Relaxed structures: amorphous In41Sn40Ga19 oxide

A learned potential made each cell by melting and quenching, and DFT then relaxed it at 0 K.

A cell of the glass, with its volume free (Ga7In15O63Sn15), relaxed in r2SCAN+rVV10:
100
Lattice="10.8344 0 0 0 10.8344 0 0 0 10.8344" pbc="T T T"
Ga 5.776 10.384 0.229
O 3.972 9.858 0.318
O 1.339 6.687 0.5
O 5.809 7.661 0.511
In 3.515 7.752 0.618
O 8.276 5.858 0.741
O 2.063 1.037 0.95
O 9.877 8.227 0.901
Ga 5.181 2.403 0.989
In 3.022 4.767 0.975
In 10.501 5.517 0.976
Sn 7.811 7.918 1.007
O 7.357 9.925 1.149
O 5.79 4.196 1.232
In 0.31 2.143 1.419
Sn 7.758 3.892 1.517
O 1.201 4.147 1.612
O 1.797 9.049 1.637
O 4.899 0.793 1.915
O 7.197 2.035 1.919
O 9.675 3.721 1.98
Sn 3.092 10.571 2.097
Ga 7.979 0.451 2.298
O 3.662 6.418 2.257
O 9.845 0.7 2.439
O 3.724 3.592 2.637
In 0.134 8.405 2.765
O 10.447 6.322 3.005
O 8.167 7.879 3.017
O 4.349 9.291 3.133
In 5.206 5.021 3.173
O 7.303 4.985 3.217
O 0.903 2.355 3.656
In 0.494 4.457 3.706
O 3.02 0.698 3.858
O 7.25 10.708 3.933
In 5.229 0.332 4.044
In 3.47 7.653 4.014
Sn 8.629 6.184 4.084
Sn 3.029 2.656 4.248
Sn 10.425 0.932 4.383
O 1.531 8.233 4.373
O 9.959 9.652 4.362
O 5.123 2.444 4.507
O 4.814 6.306 4.781
O 2.233 4.485 4.893
O 9.65 4.698 4.882
In 7.916 9.034 4.923
O 9.146 1.966 5.355
O 7.454 7.022 5.425
O 1.027 0.161 5.519
O 10.119 7.385 5.916
Sn 0.427 9.024 5.946
O 4.455 10.429 5.903
O 7.031 4.079 6.126
O 3.136 2.309 6.275
Sn 8.984 3.647 6.44
In 5.453 2.711 6.517
In 6.027 5.973 6.53
Sn 2.649 0.418 6.726
Ga 2.349 4.696 6.779
O 7.166 9.17 6.865
O 0.26 4.346 7.038
O 2.113 9.246 7.028
O 4.308 4.785 7.051
O 1.803 6.489 7.205
O 10.003 10.113 7.238
O 6.515 1.017 7.377
Ga 10.607 6.264 7.364
O 8.815 5.466 7.561
Sn 5.505 10.093 7.587
O 4.748 7.896 7.822
Ga 2.878 7.8 7.943
O 9.132 2.442 8.086
O 1.356 1.214 8.207
O 3.828 0.173 8.387
In 8.595 9.039 8.375
O 5.822 3.167 8.526
O 2.437 4.057 8.569
O 10.418 7.718 8.621
Sn 10.318 0.679 8.746
O 6.26 5.815 8.777
In 0.513 3.541 8.977
Sn 7.318 1.884 9.088
Sn 4.39 4.381 9.118
O 8.491 0.164 9.39
O 6.145 9.484 9.396
Sn 8.219 5.421 9.475
Ga 5.872 7.557 9.453
O 2.47 8.435 9.631
O 7.913 7.57 9.698
O 10.252 5.156 9.782
In 2.426 0.099 9.914
O 0.422 10.185 10.001
O 10.67 2.092 10.242
O 3.87 5.978 10.212
O 7.875 3.553 10.263
Sn 0.546 8.218 10.304
O 5.979 1.28 10.45
O 3.829 3.151 10.677

A cell of the glass, with its volume free (Ga7In15O63Sn15), relaxed in r2SCAN+rVV10:
100
Lattice="10.8089 0 0 0 10.8089 0 0 0 10.8089" pbc="T T T"
Ga 2.498 5.682 0.094
O 3.708 9.273 0.12
O 8.336 3.839 0.493
In 8.948 9.936 0.503
O 4.159 6.435 0.644
Sn 5.298 10.362 0.643
O 6.883 9.178 0.744
O 5.613 4.224 0.816
Sn 6.733 2.626 0.961
O 7.818 0.894 1.186
O 5.022 1.455 1.218
In 10.298 3.739 1.238
O 9.358 7.908 1.174
In 3.083 2.461 1.302
O 1.481 9.06 1.458
O 1.67 6.253 1.712
O 6.692 6.378 1.938
In 3.299 8.106 1.969
O 10.113 10.709 2.1
O 1.312 3.566 2.221
Ga 4.977 5.328 2.247
O 3.725 4.006 2.519
O 4.838 9.544 2.516
In 10.606 7.001 2.588
O 9.664 5.14 2.656
In 6.924 8.314 2.727
O 2.419 1.031 2.87
O 7.35 2.873 2.942
Sn 8.649 0.963 3.05
O 10.042 2.369 3
Ga 2.31 5.04 3.168
In 0.905 10.135 3.217
O 3.867 6.566 3.31
Sn 7.837 5.002 3.44
O 8.119 9.803 3.536
Sn 1.046 2.359 3.907
O 5.877 4.895 3.866
O 8.304 6.862 4.062
O 2.57 9.085 4.066
In 4.008 0.031 4.206
O 10.726 8.326 4.241
O 6.022 0.65 4.322
O 1.291 6.083 4.416
In 5.921 2.797 4.575
O 2.248 3.776 4.698
O 6.112 8.534 4.774
O 1.013 0.652 5.019
In 4.935 6.903 5.048
O 8.522 1.005 5.095
O 4.047 2.116 5.091
Sn 7.244 10.186 5.32
O 10.707 3.319 5.446
O 7.663 3.987 5.389
Sn 1.588 7.88 5.416
In 9.282 7.346 5.782
Sn 1.174 4.669 6.148
In 9.05 2.612 6.317
O 5.142 5.352 6.31
O 3.263 7.371 6.327
O 3.653 10.399 6.354
O 8.672 9.164 6.65
Ga 3.826 2.981 6.686
O 0.27 6.432 6.704
O 0.732 9.208 6.713
Sn 1.79 0.185 6.877
O 7.561 6.789 6.948
O 5.712 2.743 7.134
O 6.329 10.248 7.143
O 2.912 4.512 7.195
Sn 6.814 4.869 7.225
O 2.591 1.937 7.693
O 8.581 4.246 7.842
O 0.146 0.786 7.862
O 8.393 1.452 7.901
In 3.914 6.217 7.996
Ga 4.276 9.721 8.043
O 0.516 4.165 8.111
Sn 7.185 8.364 8.196
Sn 10.101 9.74 8.188
Sn 6.446 1.179 8.261
O 5.169 8.096 8.307
O 2.484 9.909 8.606
Ga 0.411 6.049 8.7
O 5.597 5.235 8.83
O 10.134 7.679 8.798
Sn 1.448 2.662 9.226
O 8.276 9.773 9.196
O 2.181 6.5 9.251
O 5.198 0.031 9.355
In 8.818 2.989 9.431
O 7.615 7.054 9.731
O 6.785 2.363 9.785
O 10.749 10.003 10.1
O 10.599 2.497 10.327
O 10.47 5.544 10.404
Ga 9.34 7 10.387
O 2.532 3.87 10.471
Sn 1.885 10.079 10.535
O 2.243 1.24 10.573
In 6.154 5.98 10.658

A cell of the glass, with its volume free (Ga7In15O63Sn15), relaxed in r2SCAN+rVV10:
100
Lattice="10.9055 0 0 0 10.9055 0 0 0 10.9055" pbc="T T T"
O 0.822 10.14 0.14
O 8.533 1.819 0.264
Ga 6.737 6.877 0.303
In 7.462 3.561 0.418
In 10.243 0.684 0.578
O 3.532 1.989 0.563
O 10.283 7.008 0.604
O 3.603 9.792 0.641
O 2.408 6.304 0.743
O 0.519 2.412 1.111
O 6.301 5.187 1.05
Ga 4.404 5.804 1.067
In 4.913 0.492 1.298
O 8.747 10.411 1.48
O 8.993 4.294 1.619
Sn 2.044 9.928 1.825
O 7.417 7.438 1.925
In 9.312 8.536 1.917
O 6.357 1.962 2.043
Sn 0.776 6.477 1.969
Sn 2.292 2.529 2.179
O 0.712 8.46 2.309
O 0.56 0.125 2.544
Ga 10.314 3.273 2.461
O 0.846 4.575 2.544
O 3.165 0.71 2.712
O 3.832 3.848 2.717
O 4.638 6.694 2.699
In 8.059 5.537 2.97
O 5.659 10.282 2.99
In 7.678 0.354 3.104
Ga 5.419 2.909 3.335
O 9.8 6.908 3.261
O 9.568 1.676 3.429
O 2.918 9.203 3.53
In 6.042 8.157 3.557
O 1.732 6.605 3.813
O 8.053 9.193 3.811
O 1.152 2.509 3.904
O 6.571 4.233 3.967
In 3.599 5.557 4.064
O 9.551 4.221 4.154
Sn 0.499 0.666 4.455
Sn 4.135 10.687 4.503
O 4.797 1.736 4.588
Sn 1.443 8.424 4.628
O 7.503 6.656 4.747
O 10.68 9.507 4.83
In 0.501 4.949 4.89
O 7.499 1.295 4.998
Sn 9.121 7.986 4.995
Sn 9.02 2.586 5.22
O 4.917 8.889 5.172
O 2.417 4.801 5.544
O 2.154 10.813 5.477
O 4.914 6.219 5.552
Sn 6.506 5.077 5.836
O 10.653 6.885 5.799
O 10.249 1.176 6.127
O 2.08 7.916 6.443
In 6.025 1.71 6.485
O 7.836 3.532 6.533
O 4.585 0.181 6.569
O 5.286 3.668 6.596
O 10.472 3.926 6.575
O 2 2.377 6.65
O 8.42 8.887 6.667
In 4.128 7.719 6.796
In 3.344 4.031 7.206
Sn 2.887 0.713 7.417
O 7.493 5.881 7.402
In 9.309 10.65 7.441
Ga 0.475 7.369 7.489
O 7.404 0.763 7.789
O 10.831 9.151 7.817
Sn 0.534 2.678 7.956
Sn 8.956 4.491 7.97
O 3.66 6.005 8.069
In 7.391 7.826 8.05
O 5.496 8.467 8.148
O 10.136 6.189 8.403
O 1.105 0.744 8.531
O 3.869 2.215 8.453
O 3.08 9.877 8.589
O 9.675 2.766 8.787
O 1.641 4.218 8.776
O 1.467 7.521 9.179
Sn 1.203 9.648 9.218
O 9.237 10.698 9.537
Sn 2.51 5.813 9.666
Sn 7.491 0.835 9.784
O 8.32 4.909 9.863
In 4.653 9.147 9.889
O 6.216 2.525 9.976
O 7.97 7.64 10.034
Ga 4.382 2.852 10.085
Ga 9.408 6.394 10.09
O 3.957 4.613 10.526
O 6.03 10.601 10.551
O 4.997 7.262 10.789

A cell of the glass, with its volume free (Ga7In15O63Sn15), relaxed in r2SCAN+rVV10:
100
Lattice="10.8752 0 0 0 10.8752 0 0 0 10.8752" pbc="T T T"
In 9.439 1.442 0.233
Ga 9.632 8.776 0.199
O 7.733 8.995 0.201
O 2.132 5.985 0.429
Sn 6.316 7.355 0.496
O 2.706 9.148 0.589
Sn 1.384 10.674 0.573
O 0.374 7.877 0.787
O 3.297 0.783 1.038
O 8.148 2.95 0.991
O 7.136 5.693 1.1
O 6.186 0.065 1.305
O 0.55 1.621 1.314
O 4.397 6.965 1.266
In 4.429 9.771 1.752
In 2.467 2.601 1.985
O 10.147 5.53 1.984
O 8.737 0.512 2.097
O 4.176 3.975 2.142
O 9.266 8.503 2.156
Sn 3.175 5.786 2.291
O 6.182 8.374 2.296
In 7.022 1.941 2.456
Sn 7.669 9.69 2.461
O 0.875 10.119 2.473
O 1.735 4.457 2.784
In 8.167 5.716 2.817
Sn 0.345 8.251 2.818
O 2.215 7.423 3.146
In 10.595 0.979 3.242
O 6.979 4.07 3.452
O 5.3 1.871 3.629
O 3.817 9.677 3.687
Sn 0.115 4.895 3.824
O 2.088 1.434 3.867
Sn 4.996 3.806 4.013
O 10.717 2.882 4.122
O 4.106 5.69 4.21
O 7.783 7.163 4.183
O 8.219 1.811 4.337
O 10.703 7.027 4.318
O 7.021 10.048 4.352
O 9.879 10.355 4.506
Ga 3.032 0.103 4.736
O 9.141 5.038 4.695
Ga 2.998 8.266 4.75
Sn 7.932 3.519 5.298
O 1.734 9.643 5.3
O 3.486 3.33 5.432
In 6.492 8.197 5.358
Ga 7.98 0.309 5.458
Ga 9.189 6.953 5.45
In 1.446 2.656 5.564
O 1.12 4.741 5.617
Ga 2.986 5.307 5.737
O 6.044 3.918 5.917
O 2.28 7.024 5.926
O 4.57 8.43 5.937
O 8.498 8.52 6.327
Sn 10.792 10.21 6.257
O 3.886 0.396 6.369
O 0.924 1.024 6.742
O 6.766 1.285 6.658
In 4.91 2.2 6.716
O 9.125 0.286 6.915
O 9.046 3.367 6.937
O 6.774 6.64 6.94
O 9.656 6.376 7.195
O 3.877 5.235 7.346
In 1.35 7.57 7.637
In 4.487 9.626 7.644
O 0.035 9.052 7.799
O 1.327 3.36 7.942
In 10.467 4.591 7.905
In 8.219 1.794 8.091
Sn 5.714 5.464 8.14
Sn 8.201 7.663 8.174
O 6.695 9.228 8.337
Ga 0.763 1.653 8.484
O 4.108 2.792 8.536
O 3.05 8.367 8.63
O 6.786 3.865 8.769
O 1.136 5.944 8.944
In 2.821 4.5 9.116
O 4.836 0.198 9.223
O 10.04 2.083 9.212
O 7.006 6.552 9.533
O 1.873 0.616 9.555
O 4.414 5.888 9.719
O 9.565 7.481 9.748
O 7.699 0.949 9.895
Sn 3.606 1.568 10.003
O 9.839 4.684 9.989
Sn 6.502 10.298 10.083
Sn 3.351 7.529 10.431
In 7.806 4.441 10.456
O 5.129 8.769 10.57
O 10.401 10.4 10.706
O 2.668 3.17 10.762
Sn 0.091 6.064 10.863
